Relaxed structures: YSiTe3

Sheets with different numbers of (0001) layers were taken from layered YSiTe3, stacked as in the bulk. Indices refer to the conventional cell of the ordered crystal (P-31m). Each sheet stands free in vacuum, and its atoms and in-plane lattice relaxed.

A sheet of YSiTe3 (P-31m), 1 layer, relaxed in HSE06+D3 (VASP):
10
Lattice="7.2431 0 0 -3.6215 6.2727 0 0 0 16.9098" pbc="T T F"
Te 4.856 0 6.52
Te 1.194 2.067 6.52
Te -2.428 4.205 6.52
Si 0 0 7.305
Y 3.622 2.091 8.455
Y 0 4.182 8.455
Si 0 0 9.604
Te 2.387 0 10.39
Te -1.194 2.067 10.39
Te 2.428 4.205 10.39

A sheet of YSiTe3 (P-31m), 1 layer, relaxed in rVV10 (Quantum ESPRESSO):
10
Lattice="7.3133 0 0 -3.6567 6.3335 0 0 0 16.9098" pbc="T T F"
Te 4.875 0 6.483
Te 1.219 2.111 6.483
Te -2.438 4.222 6.483
Si 0 0 7.289
Y 3.657 2.111 8.455
Y 0 4.222 8.455
Si 0 0 9.621
Te 2.438 0 10.426
Te -1.219 2.111 10.426
Te 2.438 4.222 10.426

A sheet of YSiTe3 (P-31m), 1 layer, relaxed in r2SCAN+D3(BJ) (our DFT code):
10
Lattice="7.2602 0 0 -3.6301 6.2875 0 0 0 16.9098" pbc="T T F"
Te 4.867 0 6.522
Te 1.196 2.072 6.522
Te -2.434 4.215 6.522
Si 0 0 7.304
Y 3.63 2.096 8.455
Y 0 4.192 8.455
Si 0 0 9.605
Te 2.393 0 10.388
Te -1.196 2.072 10.388
Te 2.434 4.215 10.388

A sheet of YSiTe3 (P-31m), 2 layers, relaxed in HSE06+D3 (VASP):
20
Lattice="7.2373 0 0 -3.6187 6.2677 0 0 0 24.1497" pbc="T T F"
Te 4.852 0 6.405
Te 1.193 2.066 6.405
Te -2.426 4.202 6.405
Si 0 0 7.193
Y 3.619 2.089 8.339
Y 0 4.178 8.339
Si 0 0 9.492
Te 2.389 0 10.272
Te -1.195 2.069 10.272
Te 2.424 4.198 10.272
Te 4.848 0 13.878
Te 1.195 2.069 13.878
Te -2.424 4.198 13.878
Si 0 0 14.657
Y 3.619 2.089 15.811
Y 0 4.178 15.811
Si 0 0 16.957
Te 2.386 0 17.745
Te -1.193 2.066 17.745
Te 2.426 4.202 17.745

A sheet of YSiTe3 (P-31m), 2 layers, relaxed in rVV10 (Quantum ESPRESSO):
20
Lattice="7.3148 0 0 -3.6574 6.3348 0 0 0 24.1497" pbc="T T F"
Te 4.878 0 6.466
Te 1.218 2.11 6.466
Te -2.439 4.224 6.466
Si 0 0 7.276
Y 3.657 2.112 8.434
Y 0 4.223 8.434
Si 0 0 9.61
Te 2.446 0 10.409
Te -1.223 2.119 10.409
Te 2.434 4.216 10.409
Te 4.869 0 13.741
Te 1.223 2.119 13.741
Te -2.434 4.216 13.741
Si 0 0 14.539
Y 3.657 2.112 15.716
Y 0 4.223 15.716
Si 0 0 16.874
Te 2.437 0 17.683
Te -1.218 2.11 17.683
Te 2.439 4.224 17.683

A sheet of YSiTe3 (P-31m), 2 layers, relaxed in r2SCAN+D3(BJ) (our DFT code):
20
Lattice="7.2543 0 0 -3.6272 6.2824 0 0 0 24.1497" pbc="T T F"
Te 4.864 0 6.484
Te 1.195 2.07 6.484
Te -2.432 4.212 6.484
Si 0 0 7.272
Y 3.627 2.094 8.415
Y 0 4.188 8.415
Si 0 0 9.574
Te 2.397 0 10.348
Te -1.199 2.076 10.348
Te 2.428 4.206 10.348
Te 4.857 0 13.802
Te 1.199 2.076 13.802
Te -2.428 4.206 13.802
Si 0 0 14.576
Y 3.627 2.094 15.735
Y 0 4.188 15.735
Si 0 0 16.878
Te 2.39 0 17.665
Te -1.195 2.07 17.665
Te 2.432 4.212 17.665

A sheet of YSiTe3 (P-31m), 3 layers, relaxed in HSE06+D3 (VASP):
30
Lattice="7.2363 0 0 -3.6181 6.2668 0 0 0 31.3896" pbc="T T F"
Te 4.851 0 6.339
Te 1.193 2.066 6.339
Te -2.425 4.201 6.339
Si 0 0 7.124
Y 3.618 2.089 8.272
Y 0 4.178 8.272
Si 0 0 9.423
Te 2.388 0 10.203
Te -1.194 2.068 10.203
Te 2.424 4.199 10.203
Te 4.848 0 13.767
Te 1.194 2.068 13.767
Te -2.424 4.198 13.767
Si 0 0 14.545
Y 3.618 2.089 15.695
Y 0 4.178 15.695
Si 0 0 16.844
Te 2.388 0 17.622
Te -1.194 2.068 17.622
Te 2.424 4.198 17.622
Te 4.848 0 21.187
Te 1.194 2.068 21.187
Te -2.424 4.199 21.187
Si 0 0 21.967
Y 3.618 2.089 23.118
Y 0 4.178 23.118
Si 0 0 24.266
Te 2.385 0 25.05
Te -1.193 2.066 25.05
Te 2.425 4.201 25.05

A sheet of YSiTe3 (P-31m), 3 layers, relaxed in rVV10 (Quantum ESPRESSO):
30
Lattice="7.3157 0 0 -3.6578 6.3355 0 0 0 31.3896" pbc="T T F"
Te 4.879 0 6.456
Te 1.218 2.111 6.456
Te -2.439 4.225 6.456
Si 0 0 7.265
Y 3.658 2.112 8.424
Y 0 4.224 8.424
Si 0 0 9.6
Te 2.447 0 10.398
Te -1.223 2.119 10.398
Te 2.435 4.217 10.398
Te 4.87 0 13.725
Te 1.223 2.118 13.725
Te -2.435 4.218 13.725
Si 0 0 14.526
Y 3.658 2.112 15.695
Y 0 4.224 15.695
Si 0 0 16.863
Te 2.445 0 17.665
Te -1.223 2.118 17.665
Te 2.435 4.218 17.665
Te 4.869 0 20.992
Te 1.223 2.119 20.992
Te -2.435 4.217 20.992
Si 0 0 21.789
Y 3.658 2.112 22.966
Y 0 4.224 22.966
Si 0 0 24.124
Te 2.437 0 24.933
Te -1.218 2.111 24.933
Te 2.439 4.225 24.933

A sheet of YSiTe3 (P-31m), 3 layers, relaxed in r2SCAN+D3(BJ) (our DFT code):
30
Lattice="7.2534 0 0 -3.6267 6.2816 0 0 0 31.3896" pbc="T T F"
Te 4.863 0 6.46
Te 1.195 2.07 6.46
Te -2.432 4.212 6.46
Si 0 0 7.247
Y 3.627 2.094 8.39
Y 0 4.188 8.39
Si 0 0 9.55
Te 2.397 0 10.323
Te -1.199 2.076 10.323
Te 2.428 4.205 10.323
Te 4.858 0 13.766
Te 1.198 2.075 13.766
Te -2.429 4.207 13.766
Si 0 0 14.543
Y 3.627 2.094 15.695
Y 0 4.188 15.695
Si 0 0 16.846
Te 2.396 0 17.623
Te -1.198 2.075 17.623
Te 2.429 4.207 17.623
Te 4.856 0 21.067
Te 1.199 2.076 21.067
Te -2.428 4.205 21.067
Si 0 0 21.84
Y 3.627 2.094 23
Y 0 4.188 23
Si 0 0 24.142
Te 2.39 0 24.93
Te -1.195 2.07 24.93
Te 2.432 4.212 24.93
